Relaxed structures from a DFT study of these cases:
- the reaction Al(NH3)* + NH3(g) → Al(NH3)2* at a top Al atom (originally bonded to 5 F) on α-AlF3(01-12) at its fivefold site
- the reaction Al(NH3)2* + 3 F* → Al vacancy + AlF3(NH3)2(g) at a top Al atom (originally bonded to 5 F) on α-AlF3(01-12) at its fivefold site
- the reaction Al* + 3 F* → Al vacancy + AlF3(g) at a top Al atom (originally bonded to 5 F) on α-AlF3(01-12) at its fivefold site
- the reaction Al* + 3 F* + 2 NH3(g) → Al vacancy + AlF3(NH3)2(g) at a top Al atom (originally bonded to 5 F) on α-AlF3(01-12) at its fivefold site
- the vacancy left by removing a top Al atom (originally bonded to 5 F) and 3 F on α-AlF3(01-12) at its fivefold site
- the etch reaction AlF3(s) + 2 NH3(g) → AlF3(NH3)2(g) of bulk AlF3 (R-3c)
- a top Al atom (originally bonded to 5 F) carrying 1 NH3 on α-AlF3(01-12) at its fivefold site
- a top Al atom (originally bonded to 5 F) carrying 2 NH3 on α-AlF3(01-12) at its fivefold site

They can include metastable forms and reference structures, such as a clean host or a free molecule. Learned potentials proposed many of the starting structures, and made any amorphous part.

A slab (Al48F144H6N2), relaxed in r2SCAN+rVV10 with the first 56 atoms held:
200
Lattice="13.872 0 0 0.5614 13.8607 0 0 0 30" pbc="T T F"
F 6.68 0.451 6
F 13.616 0.451 6.001
F 3.353 3.916 6
F 10.285 3.914 6.001
F 6.958 7.379 6.001
F 13.898 7.383 6
F 3.633 10.847 6
F 10.57 10.849 6
F 1.965 0.369 7.363
F 8.901 0.369 7.363
F 3.991 1.794 7.396
F 10.927 1.794 7.397
F 5.574 3.834 7.363
F 12.509 3.834 7.362
F 0.663 5.26 7.395
F 7.6 5.259 7.396
F 2.246 7.3 7.363
F 9.181 7.299 7.362
F 4.272 8.725 7.396
F 11.207 8.725 7.395
F 5.854 10.765 7.363
F 12.791 10.765 7.363
F 0.944 12.19 7.396
F 7.88 12.19 7.396
Al 0.153 0.141 7.579
Al 7.089 0.141 7.579
Al 3.762 3.606 7.579
Al 10.697 3.606 7.58
Al 0.434 7.072 7.579
Al 7.37 7.071 7.579
Al 4.042 10.536 7.579
Al 10.978 10.537 7.579
Al 3.605 0.18 7.966
Al 10.541 0.18 7.967
Al 0.277 3.646 7.966
Al 7.214 3.645 7.967
Al 3.886 7.111 7.966
Al 10.822 7.111 7.965
Al 0.559 10.576 7.966
Al 7.494 10.576 7.966
F 6.93 1.913 8.076
F 13.866 1.913 8.076
F 2.002 3.298 8.083
F 8.938 3.297 8.086
F 3.603 5.378 8.076
F 10.539 5.378 8.075
F 5.611 6.763 8.085
F 12.546 6.763 8.082
F 7.211 8.843 8.075
F 14.147 8.843 8.077
F 2.283 10.227 8.084
F 9.219 10.228 8.083
F 3.883 12.308 8.076
F 10.819 12.308 8.077
F 5.891 13.693 8.084
F 12.827 13.693 8.084
F 4.141 3.352 9.426
F 0.813 6.81 9.421
F 7.744 6.829 9.441
F 4.417 10.274 9.423
F 11.349 10.269 9.423
F 1.09 13.727 9.418
F 8.026 13.702 9.412
F 11.089 3.357 9.459
F 3.273 0.608 9.607
F 10.21 0.607 9.61
F 6.933 4.077 9.613
F 13.848 4.083 9.61
F 3.58 7.54 9.615
F 10.505 7.518 9.619
F 7.179 10.968 9.626
F 14.103 11.003 9.614
F 7.616 1.988 10.789
F 5.448 0.593 10.858
F 12.381 0.585 10.867
F 0.685 2.012 10.86
F 2.151 4.078 10.853
F 9.118 4.078 10.886
F 4.283 5.496 10.91
F 5.745 7.54 10.91
F 12.667 7.533 10.863
F 0.934 8.958 10.886
F 2.392 11.006 10.874
F 9.327 10.986 10.89
F 4.541 12.419 10.86
F 11.469 12.41 10.871
F 11.24 5.483 10.958
F 7.858 8.934 10.998
Al 0.265 0.284 11.126
Al 7.2 0.287 11.116
Al 0.545 7.211 11.132
Al 4.145 10.688 11.133
Al 11.082 10.673 11.135
Al 3.903 3.746 11.164
Al 10.844 3.74 11.225
Al 7.485 7.173 11.178
Al 3.732 0.289 11.332
Al 10.661 0.281 11.329
Al 0.449 3.749 11.329
Al 7.396 3.711 11.349
Al 4.021 7.226 11.347
Al 0.681 10.685 11.348
Al 10.957 7.211 11.355
Al 7.613 10.683 11.37
F 3.482 2.039 11.601
F 10.441 2.024 11.634
F 5.615 3.394 11.574
F 12.586 3.395 11.612
F 7.113 5.479 11.61
F 14.054 5.51 11.62
F 2.263 6.908 11.608
F 9.21 6.888 11.628
F 3.759 8.996 11.6
F 10.703 8.981 11.607
F 5.859 10.378 11.634
F 12.799 10.366 11.619
F 14.305 12.448 11.615
F 7.372 12.452 11.617
F 2.537 13.816 11.612
F 9.472 13.816 11.618
F 6.88 0.786 12.86
F 13.797 0.763 12.86
F 3.57 4.187 12.897
F 14.062 7.689 12.86
F 10.766 11.146 12.881
F 3.825 11.175 12.869
F 7.859 3.36 12.96
F 0.928 3.469 13.032
F 10.648 4.132 13
F 7.176 7.507 12.976
F 4.693 13.846 13.043
F 4.421 7.023 13.061
F 11.334 7.011 13.086
F 1.058 10.425 13.077
F 8 10.457 13.106
F 11.589 13.811 13.059
F 5.766 4.264 14.114
F 2.101 0.678 14.346
F 11.352 2.065 14.297
F 4.296 2.151 14.264
F 12.852 4.178 14.278
F 2.356 7.71 14.265
H 8.813 3.418 14.398
F 1.018 5.678 14.434
F 4.511 9.152 14.428
F 5.984 11.085 14.438
F 12.905 11.053 14.432
F 1.209 12.57 14.392
Al 0.368 0.446 14.496
Al 7.251 0.501 14.51
F 8.999 0.759 14.472
Al 0.644 7.405 14.498
F 9.255 7.389 14.494
F 11.403 9.099 14.456
Al 11.165 10.844 14.531
Al 4.233 10.883 14.521
F 8.139 12.619 14.456
Al 4.027 3.905 14.591
Al 11.184 3.825 14.743
Al 7.507 7.309 14.661
Al 10.845 0.41 14.838
Al 3.86 0.468 14.847
Al 0.669 3.899 14.828
Al 11.082 7.329 14.911
Al 4.056 7.411 14.864
Al 0.815 10.831 14.909
Al 7.741 10.839 14.925
F 3.77 5.629 14.998
F 5.651 0.132 15.096
F 12.63 0.08 15.123
F 0.244 2.091 15.117
F 2.39 3.535 15.106
F 7.587 5.563 15.11
F 10.891 5.561 15.104
F 12.91 7.069 15.107
F 0.505 9.038 15.143
F 7.482 9.006 15.143
F 2.61 10.551 15.109
F 9.543 10.555 15.129
F 4.106 12.525 15.124
F 11.043 12.508 15.142
F 7.005 2.172 15.22
F 5.833 7.16 15.189
N 9.37 3.465 15.26
Al 6.616 3.924 15.63
H 9.282 2.595 15.775
H 9.04 4.207 15.868
F 4.94 3.728 16.181
F 3.552 0.919 16.419
F 10.531 0.927 16.425
F 3.643 7.785 16.438
F 0.374 4.286 16.451
F 10.794 7.72 16.51
F 7.448 11.23 16.515
F 0.517 11.271 16.487
N 11.699 3.51 16.656
H 12.692 3.715 16.835
H 11.502 2.549 16.939
F 7.403 4.008 17.085
H 11.177 4.114 17.285
